Relaxed point defects in Ca2WO5 (P21/c)

Each is one defect in a periodic cell, named by the atoms that it adds and removes. Nearby atoms may have rearranged, and its site needn't be the most stable one. Unless it was free, the lattice is the bulk crystal's, which may come from another functional.

O in place of one Ca atom (Ca31O81W16, charge +4), loosely relaxed in r2SCAN:
128
Lattice="-3.8106 0 -10.4538 7.4344 -10.569 0.0015 -7.4344 -10.569 -0.0015" pbc="T T T"
W -3.706 -15.875 -10.397
O -1.877 -15.254 -10.36
W -0.051 -10.608 -10.438
O -1.961 -9.888 -10.404
O -5.68 -5.951 -10.397
W -3.684 -5.242 -10.419
O -1.916 -4.575 -10.448
W -7.386 -5.204 -10.274
O -7.224 -8.458 -9.999
O -6.942 -14.166 -9.756
O 0.394 -8.965 -9.675
O 0.53 -14.191 -9.638
O -4.253 -19.749 -9.405
O -4.397 -9.135 -9.417
O -4.062 -14.393 -9.268
O -4.213 -3.856 -9.274
Ca -1.976 -18.524 -9.06
Ca -1.705 -7.8 -9.133
Ca -1.614 -2.614 -9.086
O -3.416 -1.212 -9.127
Ca -1.808 -13.122 -9.038
O -3.61 -16.955 -8.855
O -3.528 -11.586 -8.943
O -3.503 -6.352 -8.897
O -7.685 -11.144 -8.811
O -0.326 -16.633 -8.653
O -0.249 -11.415 -8.69
O -0.253 -6.018 -8.725
Ca -5.56 -12.745 -8.565
Ca 1.89 -12.636 -8.531
Ca -5.653 -7.41 -8.49
Ca 1.794 -7.586 -8.449
Ca -3.84 -15.423 -7.16
Ca -3.857 -10.061 -7.22
Ca -3.803 -4.846 -7.163
O -1.487 -19.165 -6.964
O -1.831 -8.656 -6.998
O -1.676 -14.027 -6.942
O 3.771 -11.079 -6.885
O -1.763 -3.343 -6.884
O -5.899 -14.228 -6.814
O -5.916 -8.905 -6.806
O 1.629 -14.089 -6.745
O 1.258 -8.956 -6.674
Ca -0.441 -10.458 -6.628
Ca -7.581 -10.434 -6.608
Ca -0.104 -5.263 -6.578
Ca -0.207 -15.78 -6.505
O -5.37 -11.703 -6.425
O 2.564 -11.528 -6.403
O 2.128 -6.473 -6.398
O -5.343 -6.376 -6.353
O -2.619 -0.783 -6.092
O -2.474 -11.611 -6.026
O -2.459 -16.819 -5.937
O -2.437 -6.211 -5.918
W -1.867 -18.446 -5.311
W -5.695 -13.164 -5.261
O -7.605 -12.515 -5.252
O 0.069 -12.49 -5.272
O 3.689 -8.498 -5.317
W 1.892 -7.971 -5.259
O -0.057 -17.791 -5.174
O -3.789 -13.895 -5.194
W -2.002 -13.248 -5.23
O -3.778 -8.533 -5.214
W -5.58 -7.903 -5.229
W -1.836 -7.855 -5.237
O -0.069 -7.209 -5.207
O -3.756 -3.35 -5.122
W -1.907 -2.834 -5.067
W 1.728 -13.349 -5.04
O -1.512 -20.223 -4.58
O -1.379 -9.533 -4.533
O -1.337 -14.806 -4.437
O -1.372 -4.318 -4.319
O 1.269 -4.035 -4.158
O -6.068 -9.362 -4.149
O 1.356 -14.735 -4.013
Ca -3.52 -10.596 -3.979
O 1.562 -9.392 -4.024
Ca 3.765 -10.464 -3.902
Ca -3.556 -16.001 -3.848
Ca -3.583 -5.469 -3.826
O 2.191 -12.186 -3.683
O -5.293 -12.137 -3.744
O 2.067 -6.846 -3.694
O -5.34 -6.865 -3.646
O -2.177 -1.758 -3.566
O -2.057 -17.775 -3.45
O -2.025 -12.354 -3.536
O -2.091 -7.139 -3.451
Ca -7.498 -10.977 -3.352
Ca 0.001 -10.962 -3.325
Ca -0.084 -16.429 -3.189
Ca 0.031 -5.829 -3.222
Ca -5.688 -13.686 -2.013
Ca -5.597 -8.43 -1.995
Ca 1.856 -8.343 -1.944
O -3.549 -15.009 -1.768
Ca 1.789 -13.668 -1.825
O -3.526 -9.761 -1.823
O 3.864 -9.792 -1.716
O -3.614 -4.658 -1.654
O -0.309 -20.082 -1.618
O -0.216 -9.502 -1.609
O -0.278 -14.861 -1.499
O -0.345 -4.262 -1.522
Ca -1.956 -13.297 -1.432
Ca -2.026 -2.685 -1.389
Ca -2.081 -18.611 -1.307
Ca -1.867 -7.99 -1.347
O 0.242 -1.471 -1.296
O 0.258 -12.035 -1.182
O 0.356 -6.749 -1.102
O 0.535 -17.338 -1.047
O -4.332 -12.219 -0.812
O 3.21 -6.873 -0.761
O 3.144 -12.244 -0.696
O -4.064 -7.441 -0.444
W -3.727 -10.67 -0.194
O -1.926 -11.176 -0.112
W -7.4 -10.536 -0.066
O -5.579 -9.908 -0.095
O -1.821 -16.537 -0.045
W -3.587 -15.852 -0.031
O 5.559 -11.251 -0.037
W 0.066 -10.52 -0.044

O in place of one Ca atom (Ca31O81W16, charge -2), loosely relaxed in r2SCAN:
128
Lattice="-3.8106 0 -10.4538 7.4344 -10.569 0.0015 -7.4344 -10.569 -0.0015" pbc="T T T"
W -7.401 -15.913 -10.442
W -3.696 -15.819 -10.421
O -1.91 -15.151 -10.413
O -5.674 -11.257 -10.442
O 1.777 -11.165 -10.418
W -7.53 -10.583 -10.434
W -3.813 -10.583 -10.439
O -9.382 -9.918 -10.435
O -1.953 -9.883 -10.428
O -5.658 -6.001 -10.422
W -7.42 -5.3 -10.421
W -3.708 -5.27 -10.4
O -1.917 -4.62 -10.41
O -4.188 -19.28 -9.997
O -6.937 -14.248 -9.689
O 0.509 -14.224 -9.672
O -7.025 -8.953 -9.674
O 0.403 -8.934 -9.653
O -4.158 -14.394 -9.259
O -4.241 -9.15 -9.288
O -4.227 -3.912 -9.223
O -3.377 -1.324 -9.219
Ca -1.816 -18.462 -9.097
Ca -1.657 -13.151 -9.064
Ca -1.725 -7.867 -9.083
Ca -1.607 -2.667 -9.019
O -3.512 -16.907 -8.883
O -3.446 -11.631 -8.91
O -3.495 -6.396 -8.886
O -0.305 -16.645 -8.688
O -7.654 -11.407 -8.69
O -0.228 -11.379 -8.674
O 3.359 -9.46 -8.696
O -0.261 -6.099 -8.692
Ca -5.593 -12.769 -8.473
Ca -5.668 -7.497 -8.471
Ca 1.935 -12.639 -8.428
Ca 1.852 -7.601 -8.439
Ca -3.826 -15.402 -7.145
Ca -3.815 -10.107 -7.148
Ca -3.827 -4.876 -7.138
O -1.738 -3.594 -6.962
O -1.462 -19.039 -6.943
O -1.707 -14.024 -6.938
O -1.774 -8.729 -6.947
O -5.922 -14.291 -6.734
O 1.462 -14.25 -6.735
O -5.945 -9.016 -6.735
O 1.218 -8.921 -6.661
Ca -7.828 -10.465 -6.614
Ca -0.355 -10.532 -6.556
Ca -0.249 -15.816 -6.537
Ca -0.227 -5.268 -6.519
O -5.189 -11.799 -6.364
O -5.303 -6.49 -6.392
O 2.148 -6.477 -6.38
O 2.31 -11.788 -6.225
O -2.331 -1.133 -6.1
O -2.45 -11.593 -5.959
O -2.474 -16.782 -5.905
O -2.483 -6.309 -5.929
O 3.659 -8.467 -5.275
W -1.933 -18.455 -5.24
O -3.755 -13.92 -5.182
W -5.701 -13.192 -5.198
W -1.978 -13.247 -5.191
W 1.732 -13.199 -5.191
O -7.486 -12.566 -5.233
O -0.067 -12.521 -5.206
O -3.77 -8.615 -5.196
W -5.659 -7.935 -5.197
W -1.92 -7.917 -5.178
W 1.801 -7.937 -5.229
O -3.773 -3.381 -5.207
W -1.993 -2.709 -5.233
O -0.036 -17.782 -5.118
O -0.1 -7.218 -5.146
O -1.482 -20.141 -4.551
O -1.365 -9.563 -4.45
O -1.314 -4.298 -4.46
O -1.33 -14.819 -4.432
Ca 3.724 -10.651 -4.338
O -6.006 -9.396 -4.075
O -5.955 -14.656 -4.016
O 1.507 -14.696 -4.002
O 1.539 -9.409 -4.036
Ca -3.56 -10.625 -3.886
Ca -3.604 -15.948 -3.839
Ca -3.586 -5.346 -3.829
O -5.286 -12.149 -3.678
O -5.261 -6.9 -3.666
O 2.036 -6.851 -3.656
O 2.103 -12.176 -3.624
O -2.088 -12.394 -3.455
O -2.165 -1.85 -3.534
O -2.04 -17.662 -3.443
Ca -7.527 -11.011 -3.379
O -2.137 -7.141 -3.424
Ca 0.011 -11.014 -3.267
Ca 0.004 -16.293 -3.237
Ca -0.016 -5.731 -3.228
Ca 1.845 -13.66 -1.916
Ca -5.629 -13.643 -1.916
Ca -5.618 -8.407 -1.936
Ca 1.842 -8.377 -1.947
O -0.224 -20.138 -1.718
O -3.546 -15.04 -1.718
O -3.512 -9.786 -1.725
O 3.911 -9.807 -1.732
O -3.522 -4.449 -1.711
O -0.335 -14.782 -1.487
O -0.29 -9.509 -1.524
O -0.334 -4.22 -1.467
Ca -1.968 -18.64 -1.361
Ca -2.061 -13.27 -1.324
Ca -2.041 -7.997 -1.3
Ca -2.059 -2.656 -1.343
O 0.265 -1.42 -1.303
O 0.345 -12.027 -1.154
O 0.443 -17.253 -1.141
O 0.358 -6.745 -1.122
O -4.273 -12.21 -0.724
O 3.17 -12.209 -0.675
O -4.236 -6.899 -0.735
O 3.198 -6.921 -0.747
O -1.825 -16.564 -0.005
W 3.704 -10.544 -0.003
W 0.021 -0.057 -0.042

O in place of one Ca atom (Ca31O81W16, charge -4), loosely relaxed in r2SCAN:
128
Lattice="-3.8106 0 -10.4538 7.4344 -10.569 0.0015 -7.4344 -10.569 -0.0015" pbc="T T T"
W -3.545 -16.019 -10.402
O -1.914 -14.825 -10.448
O -5.642 -11.297 -10.442
W -11.157 -10.555 -10.434
W -7.471 -10.57 -10.449
W -3.758 -10.581 -10.448
O -9.359 -9.974 -10.424
O -1.947 -9.911 -10.442
O -5.629 -5.888 -10.426
W -3.845 -5.303 -10.43
O -1.898 -17.056 -10.309
O 0.447 -14.24 -9.784
O -6.858 -8.955 -9.81
O -7.028 -14.227 -9.671
O 0.35 -8.948 -9.666
O -4.061 -14.453 -9.288
O 3.073 -9.237 -9.301
O -4.194 -9.131 -9.303
O -4.117 -3.842 -9.252
Ca -1.722 -13.111 -9.06
Ca -1.775 -7.867 -9.14
Ca -1.748 -2.63 -9.13
O -3.479 -11.626 -8.896
O -3.489 -6.371 -8.889
O -3.488 -1.107 -8.904
O -3.891 -16.938 -8.838
O -0.038 -16.564 -8.718
O -7.69 -11.384 -8.704
O -0.23 -11.397 -8.688
O -0.305 -6.113 -8.675
Ca -5.567 -12.853 -8.552
Ca 1.799 -12.823 -8.544
Ca -5.689 -7.479 -8.496
Ca 1.675 -7.513 -8.482
Ca -3.835 -15.443 -7.191
Ca -3.831 -10.116 -7.172
Ca 3.672 -10.119 -7.224
Ca -3.82 -4.881 -7.136
O -1.747 -8.781 -7.001
O -1.751 -3.459 -6.95
O -1.739 -19.393 -6.866
O -1.68 -14.028 -6.93
O -5.943 -14.305 -6.753
O 1.521 -14.298 -6.77
O -5.958 -9 -6.732
O 1.46 -9.025 -6.73
Ca -0.228 -15.825 -6.574
Ca -7.679 -10.548 -6.572
Ca -0.263 -10.546 -6.587
Ca -0.283 -5.223 -6.576
O -5.29 -11.788 -6.425
O 2.153 -11.78 -6.432
O -5.256 -6.517 -6.349
O 2.192 -6.504 -6.319
O -2.442 -16.881 -5.973
O -2.496 -11.597 -5.976
O -2.428 -6.339 -5.996
O -2.463 -1.047 -5.95
W -1.813 -7.931 -5.253
O -0.032 -7.269 -5.297
W -1.832 -18.502 -5.25
O -0.052 -17.833 -5.222
O -3.792 -13.898 -5.233
W -5.744 -13.19 -5.229
W -2.017 -13.238 -5.208
W 1.7 -13.193 -5.234
O -7.523 -12.551 -5.207
O -0.091 -12.521 -5.233
O -3.738 -8.598 -5.178
O 3.672 -8.643 -5.222
W -5.563 -7.973 -5.163
W 1.897 -7.987 -5.217
O -3.798 -3.381 -5.161
W -2.042 -2.708 -5.18
O -1.353 -9.599 -4.518
O -1.351 -4.298 -4.472
O -1.393 -20.119 -4.364
O -1.44 -14.83 -4.419
O -5.979 -14.665 -4.066
O 1.319 -14.63 -4.104
O -5.986 -9.431 -4.081
O 1.441 -9.396 -4.025
Ca -3.605 -15.943 -3.894
Ca 3.914 -10.617 -3.871
Ca -3.589 -10.6 -3.82
O -5.29 -12.161 -3.714
O 2.155 -12.139 -3.738
O 2.081 -6.893 -3.668
O -5.408 -6.886 -3.637
Ca -3.546 -5.513 -3.571
O -2.178 -17.694 -3.483
O -2.079 -12.39 -3.466
O -1.944 -7.175 -3.504
O -2.089 -1.857 -3.464
Ca -0.116 -16.311 -3.253
Ca -0.031 -11.024 -3.276
Ca 0.033 -5.753 -3.266
Ca -7.442 -11.002 -3.221
Ca 1.806 -13.64 -1.957
Ca -5.579 -13.674 -1.917
Ca 1.841 -8.394 -1.922
O -3.562 -15.037 -1.771
O 3.79 -14.82 -1.779
O 3.913 -9.761 -1.74
O -3.518 -9.745 -1.741
O -0.309 -20.108 -1.504
O -0.216 -14.873 -1.473
O -0.27 -9.537 -1.549
Ca -5.534 -8.09 -1.508
O -0.278 -4.246 -1.546
O -3.696 -6.672 -1.36
Ca -2.03 -18.528 -1.347
O -0.013 -17.403 -1.301
Ca -1.964 -13.365 -1.319
Ca -1.896 -7.978 -1.304
Ca -2.068 -2.764 -1.305
O 0.337 -12.023 -1.18
O 0.348 -1.49 -1.151
O 0.367 -6.779 -1.149
O -4.18 -12.201 -0.8
O 3.106 -12.141 -0.749
O 3.148 -6.929 -0.734
O -1.914 -16.474 -0.041
W -3.662 -15.882 -0.009
W 3.552 -15.91 -0.01
O 5.563 -11.299 -0.032
W 3.8 -10.603 -0.009
O 1.867 -4.623 -0.002

O in place of one Ca atom (Ca31O81W16, charge +1, atomic moments summing to 0.9 μB), loosely relaxed in r2SCAN:
128
Lattice="-3.8106 0 -10.4538 7.4344 -10.569 0.0015 -7.4344 -10.569 -0.0015" pbc="T T T"
O -5.648 -16.552 -10.452
W -0.032 -10.589 -10.451
W -3.711 -15.844 -10.412
O -1.923 -15.174 -10.425
O -1.963 -9.876 -10.449
W -3.712 -5.259 -10.426
O -6.957 -14.219 -9.72
O 0.485 -14.208 -9.723
O -7.051 -8.949 -9.685
O 0.349 -8.953 -9.643
O -4.341 -19.719 -9.523
O -4.278 -9.137 -9.336
O -4.142 -14.417 -9.247
O -4.181 -3.87 -9.249
O -3.442 -1.191 -9.154
Ca -1.775 -18.453 -9.142
Ca -1.728 -13.151 -9.085
Ca -1.754 -7.828 -9.143
Ca -1.66 -2.619 -9.123
O -3.524 -16.953 -8.888
O -3.497 -11.623 -8.94
O -3.534 -6.37 -8.894
O -0.303 -16.633 -8.727
O -7.701 -11.397 -8.708
O -0.253 -11.412 -8.697
O -0.295 -6.059 -8.716
Ca 1.849 -12.713 -8.597
Ca -5.609 -12.759 -8.531
Ca 1.822 -7.589 -8.472
Ca -5.675 -7.463 -8.511
Ca -3.81 -15.441 -7.163
Ca -3.847 -10.093 -7.195
Ca -3.819 -4.872 -7.166
O -1.489 -19.104 -6.982
O -1.694 -14.026 -6.952
O -1.809 -8.661 -6.983
O 3.657 -11.136 -6.863
O -1.804 -3.388 -6.899
O -5.93 -14.251 -6.775
O -5.913 -8.939 -6.772
O 1.526 -14.135 -6.744
Ca -7.642 -10.43 -6.651
O 1.283 -8.944 -6.674
Ca -0.235 -15.824 -6.581
Ca -0.39 -10.452 -6.646
Ca -0.141 -5.273 -6.6
O -5.349 -11.734 -6.399
O 2.435 -11.639 -6.445
O 2.133 -6.47 -6.41
O -5.341 -6.407 -6.389
O -2.453 -11.593 -6.007
O -2.746 -0.849 -6.032
O -2.45 -16.806 -5.912
O -2.441 -6.221 -5.905
W -1.84 -18.465 -5.279
O -7.604 -12.518 -5.267
O 0.053 -12.484 -5.277
O 3.696 -8.497 -5.291
W 1.905 -7.958 -5.257
O -0.036 -17.782 -5.164
O -3.74 -13.885 -5.201
W -5.537 -13.216 -5.237
W -1.843 -13.194 -5.238
O -3.759 -8.543 -5.204
W -5.573 -7.905 -5.219
W -1.833 -7.863 -5.222
O -0.065 -7.201 -5.199
O -3.779 -3.377 -5.151
W 1.808 -13.391 -5.061
W -1.836 -2.794 -5.107
O -1.456 -20.172 -4.574
O -1.366 -9.538 -4.522
O -1.311 -14.792 -4.448
O -1.362 -4.299 -4.343
O -6.016 -9.346 -4.109
O 1.31 -4.022 -4.106
O 1.373 -14.724 -3.986
O 1.548 -9.375 -4.018
Ca -3.535 -10.586 -3.899
Ca 3.787 -10.456 -3.903
Ca -3.528 -15.984 -3.841
Ca -3.558 -5.452 -3.778
O 2.155 -12.156 -3.725
O -5.316 -12.112 -3.735
O -5.331 -6.836 -3.669
O 2.079 -6.832 -3.698
O -2.222 -1.763 -3.592
O -2.045 -12.364 -3.517
O -2.051 -17.727 -3.439
Ca -7.479 -10.962 -3.356
O -2.078 -7.147 -3.431
Ca -0.002 -10.95 -3.302
Ca -0.088 -16.401 -3.197
Ca 0.037 -5.813 -3.208
Ca -5.69 -13.603 -1.952
Ca -5.584 -8.383 -1.958
Ca 1.853 -8.348 -1.938
O -3.548 -15.021 -1.753
Ca 1.79 -13.639 -1.843
O -3.526 -9.772 -1.752
O -3.572 -4.416 -1.755
O -0.245 -20.073 -1.659
O 3.896 -9.75 -1.726
O -0.306 -9.493 -1.56
O -0.33 -14.822 -1.5
O -0.353 -4.261 -1.513
Ca -2.045 -13.261 -1.373
Ca -2.053 -2.668 -1.386
Ca -1.977 -18.612 -1.294
Ca -2.038 -8.008 -1.294
O 0.175 -1.46 -1.343
O 0.297 -12.01 -1.206
O 0.422 -17.316 -1.098
O 0.401 -6.753 -1.101
O -4.214 -6.885 -0.8
O 3.215 -6.901 -0.768
O -4.327 -12.19 -0.742
O 3.101 -12.182 -0.722
O 5.538 -11.243 -0.058
W -7.354 -10.546 -0.07
W -3.605 -15.878 -0.022
O -1.878 -11.253 -0.031
W -3.656 -10.598 -0.01
W 0.07 -10.534 -0.022
O -5.569 -9.874 -0.024
O -1.851 -5.967 -0.01
W -3.62 -5.294 -0.011
O 1.885 -4.605 -0.001

O in place of one Ca atom (Ca31O81W16, charge +3, atomic moments summing to 0.9 μB), loosely relaxed in r2SCAN:
128
Lattice="-3.8106 0 -10.4538 7.4344 -10.569 0.0015 -7.4344 -10.569 -0.0015" pbc="T T T"
W -3.694 -15.863 -10.39
O -1.87 -15.229 -10.353
W -0.063 -10.61 -10.436
O -1.967 -9.888 -10.407
O -5.676 -5.957 -10.393
W -3.675 -5.245 -10.419
W -7.377 -5.199 -10.277
O -7.223 -8.454 -9.994
O -6.941 -14.166 -9.755
O 0.552 -14.186 -9.654
O 0.38 -8.973 -9.664
O -4.277 -19.726 -9.491
O -4.404 -9.135 -9.414
O -4.049 -14.387 -9.252
O -4.193 -3.856 -9.269
O -3.377 -1.183 -9.172
Ca -1.996 -18.545 -9.064
Ca -1.696 -7.8 -9.134
Ca -1.628 -2.613 -9.087
Ca -1.803 -13.119 -9.03
O -3.607 -16.952 -8.853
O -3.522 -11.583 -8.944
O -3.504 -6.362 -8.899
O -7.678 -11.146 -8.81
O -0.328 -16.621 -8.657
O -0.241 -11.424 -8.688
O -0.247 -6.017 -8.727
Ca -5.56 -12.745 -8.564
Ca 1.921 -12.636 -8.535
Ca 1.808 -7.603 -8.455
Ca -5.662 -7.412 -8.483
Ca -3.861 -10.061 -7.219
Ca -3.804 -4.854 -7.164
Ca -3.823 -15.438 -7.143
O -1.48 -19.126 -6.96
O -1.816 -8.661 -7.003
O -1.68 -14.026 -6.934
O -1.753 -3.365 -6.892
O -5.885 -14.231 -6.816
O 3.667 -11.125 -6.843
O -5.928 -8.911 -6.799
O 1.601 -14.115 -6.743
O 1.27 -8.955 -6.67
Ca -0.421 -10.465 -6.627
Ca -7.629 -10.423 -6.606
Ca -0.098 -5.261 -6.582
Ca -0.235 -15.798 -6.492
O -5.383 -11.699 -6.434
O 2.443 -11.581 -6.378
O 2.129 -6.476 -6.401
O -5.326 -6.385 -6.358
O -2.476 -11.604 -6.027
O -2.72 -0.842 -6.041
O -2.445 -16.813 -5.907
O -2.427 -6.211 -5.925
W -1.846 -18.469 -5.266
W -5.718 -13.155 -5.266
O -7.617 -12.509 -5.268
O 0.054 -12.489 -5.26
O 3.697 -8.496 -5.295
W 1.902 -7.97 -5.256
O -3.797 -13.895 -5.191
W -2.019 -13.244 -5.223
O -3.765 -8.529 -5.228
W -5.579 -7.903 -5.223
W -1.831 -7.856 -5.244
O -0.065 -7.207 -5.209
O -0.034 -17.787 -5.148
O -3.769 -3.367 -5.137
W -1.93 -2.829 -5.085
W 1.713 -13.347 -5.048
O -1.467 -20.176 -4.556
O -1.368 -9.531 -4.536
O -1.337 -14.787 -4.422
O -1.392 -4.305 -4.314
O 1.241 -4.025 -4.164
O -6.013 -9.375 -4.142
O 1.355 -14.733 -4.006
Ca -3.525 -10.582 -3.981
O 1.567 -9.389 -4.017
Ca 3.782 -10.465 -3.911
Ca -3.537 -16.009 -3.849
O -5.277 -12.142 -3.756
Ca -3.58 -5.468 -3.831
O 2.196 -12.192 -3.683
O 2.065 -6.838 -3.693
O -5.325 -6.869 -3.641
O -2.18 -1.756 -3.575
O -2.036 -12.339 -3.532
O -2.086 -7.14 -3.454
O -2.048 -17.733 -3.423
Ca -7.493 -10.957 -3.361
Ca 0.008 -10.96 -3.326
Ca -0.082 -16.418 -3.18
Ca 0.025 -5.828 -3.228
Ca -5.714 -13.668 -2.018
Ca -5.598 -8.434 -1.99
Ca 1.869 -8.343 -1.945
O -3.547 -15.008 -1.766
Ca 1.79 -13.666 -1.832
O -3.499 -9.761 -1.821
O -0.263 -20.066 -1.651
O 3.875 -9.796 -1.714
O -3.619 -4.668 -1.657
O -0.212 -9.497 -1.609
O -0.286 -14.848 -1.485
O -0.356 -4.278 -1.52
Ca -1.969 -13.285 -1.433
Ca -1.999 -2.669 -1.406
O 0.196 -1.477 -1.366
Ca -2.03 -18.637 -1.303
Ca -1.867 -7.988 -1.347
O 0.254 -12.033 -1.189
O 0.364 -6.754 -1.101
O 0.57 -17.31 -1.043
O -4.334 -12.221 -0.816
O 3.217 -6.876 -0.757
O 3.127 -12.245 -0.69
O -4.061 -7.436 -0.44
W -3.746 -10.665 -0.193
O -1.925 -11.175 -0.107
W -7.406 -10.575 -0.085
O -5.563 -9.908 -0.11
O -1.81 -16.541 -0.047
W -3.571 -15.856 -0.038
O 5.552 -11.258 -0.041
W 0.05 -10.523 -0.045
O 1.898 -4.578 -0.004

O in place of one Ca atom (Ca31O81W16, charge -1, atomic moments summing to 0.8 μB), loosely relaxed in r2SCAN:
128
Lattice="-3.8106 0 -10.4538 7.4344 -10.569 0.0015 -7.4344 -10.569 -0.0015" pbc="T T T"
O -5.641 -16.563 -10.443
W -7.406 -15.9 -10.439
W -3.677 -15.833 -10.417
O -1.903 -15.16 -10.396
W -7.414 -10.631 -10.444
W -3.67 -10.549 -10.447
O -1.904 -9.887 -10.44
O -5.643 -5.988 -10.426
W -7.403 -5.301 -10.419
W -3.688 -5.265 -10.415
O -1.902 -4.617 -10.437
O -6.964 -14.238 -9.697
O 0.522 -14.216 -9.703
O 0.468 -8.955 -9.729
O -7.055 -8.981 -9.641
O -4.295 -19.693 -9.408
O -4.193 -14.422 -9.275
O -4.235 -9.159 -9.301
O -4.145 -3.859 -9.234
Ca -1.692 -18.414 -9.09
Ca -1.647 -13.132 -9.066
Ca -1.712 -7.87 -9.093
O -3.462 -1.136 -9.094
Ca -1.678 -2.65 -9.016
O -3.491 -16.927 -8.893
O -3.46 -11.64 -8.919
O -3.5 -6.385 -8.894
O -0.263 -16.623 -8.673
O -7.687 -11.421 -8.7
O -0.193 -11.362 -8.699
O -0.258 -6.098 -8.69
Ca -5.601 -12.774 -8.482
Ca -5.65 -7.515 -8.462
Ca 1.897 -12.675 -8.433
Ca 1.801 -7.495 -8.437
O -3.802 -19.661 -8.163
Ca -3.832 -15.397 -7.152
Ca -3.82 -10.119 -7.144
Ca -3.843 -4.873 -7.143
O -1.783 -8.722 -6.956
O -1.738 -3.586 -6.975
O -1.419 -19.016 -6.941
O -1.72 -14.018 -6.949
O -5.944 -14.276 -6.746
O 1.464 -14.253 -6.749
O -5.942 -9.028 -6.704
O 1.213 -8.901 -6.707
Ca -7.831 -10.465 -6.64
Ca -0.347 -10.524 -6.56
Ca -0.254 -15.802 -6.516
Ca -0.243 -5.254 -6.51
O -5.203 -11.8 -6.382
O -5.307 -6.498 -6.385
O 2.136 -6.452 -6.375
O 2.28 -11.783 -6.249
O -2.349 -1.137 -6.138
O -2.457 -11.591 -5.959
O -2.478 -16.777 -5.924
O -2.504 -6.309 -5.923
W -1.97 -18.456 -5.259
O 3.643 -8.466 -5.312
W -2.025 -2.705 -5.252
O -3.769 -13.916 -5.189
W -2.011 -13.252 -5.196
W -5.743 -13.172 -5.21
W 1.692 -13.184 -5.2
O -7.504 -12.522 -5.229
O -0.084 -12.515 -5.218
O -3.787 -8.62 -5.173
W -5.695 -7.92 -5.182
W -1.953 -7.928 -5.181
W 1.758 -7.928 -5.249
O -0.115 -7.222 -5.162
O -3.784 -3.365 -5.211
O -0.046 -17.784 -5.114
O -1.505 -20.138 -4.557
O -1.327 -4.273 -4.453
O -1.335 -14.813 -4.438
Ca 3.696 -10.657 -4.393
O -1.379 -9.56 -4.447
O -5.966 -14.661 -4.05
O 1.512 -9.403 -4.069
O 1.487 -14.688 -4.023
O -6.051 -9.362 -4.007
Ca -3.612 -15.958 -3.877
Ca -3.559 -10.628 -3.873
Ca -3.584 -5.351 -3.86
O -5.296 -12.149 -3.688
O -5.262 -6.881 -3.659
O 2.043 -6.86 -3.669
O 2.095 -12.177 -3.634
O -2.17 -1.808 -3.558
O -2.061 -17.664 -3.463
O -2.097 -12.397 -3.452
Ca -7.579 -10.954 -3.388
O -2.127 -7.133 -3.422
Ca -0.012 -11.005 -3.277
Ca -0.003 -16.298 -3.242
Ca -0.025 -5.732 -3.249
Ca -5.527 -13.724 -1.979
Ca 1.852 -8.378 -1.973
Ca 1.82 -13.663 -1.926
Ca -5.581 -8.359 -1.929
O 3.911 -9.817 -1.767
O -3.503 -15.061 -1.734
O -3.523 -9.773 -1.712
O -3.551 -4.483 -1.725
O -0.358 -20.1 -1.504
O -0.301 -14.812 -1.5
O -0.287 -9.512 -1.525
O -0.333 -4.23 -1.479
Ca -2.07 -18.559 -1.373
Ca -2.108 -2.727 -1.429
O 0.368 -1.537 -1.395
Ca -2.01 -13.294 -1.339
Ca -2.018 -7.999 -1.309
O 0.323 -12.024 -1.157
O 0.401 -17.309 -1.119
O 0.381 -6.736 -1.124
O -4.308 -12.205 -0.722
O 3.155 -12.214 -0.698
O -4.227 -6.913 -0.707
O 3.197 -6.921 -0.748
W -7.261 -10.786 -0.192
O 5.631 -11.31 -0.073
W 3.85 -10.603 -0.052
O -1.851 -11.27 -0.005
O -5.604 -9.909 -0.028
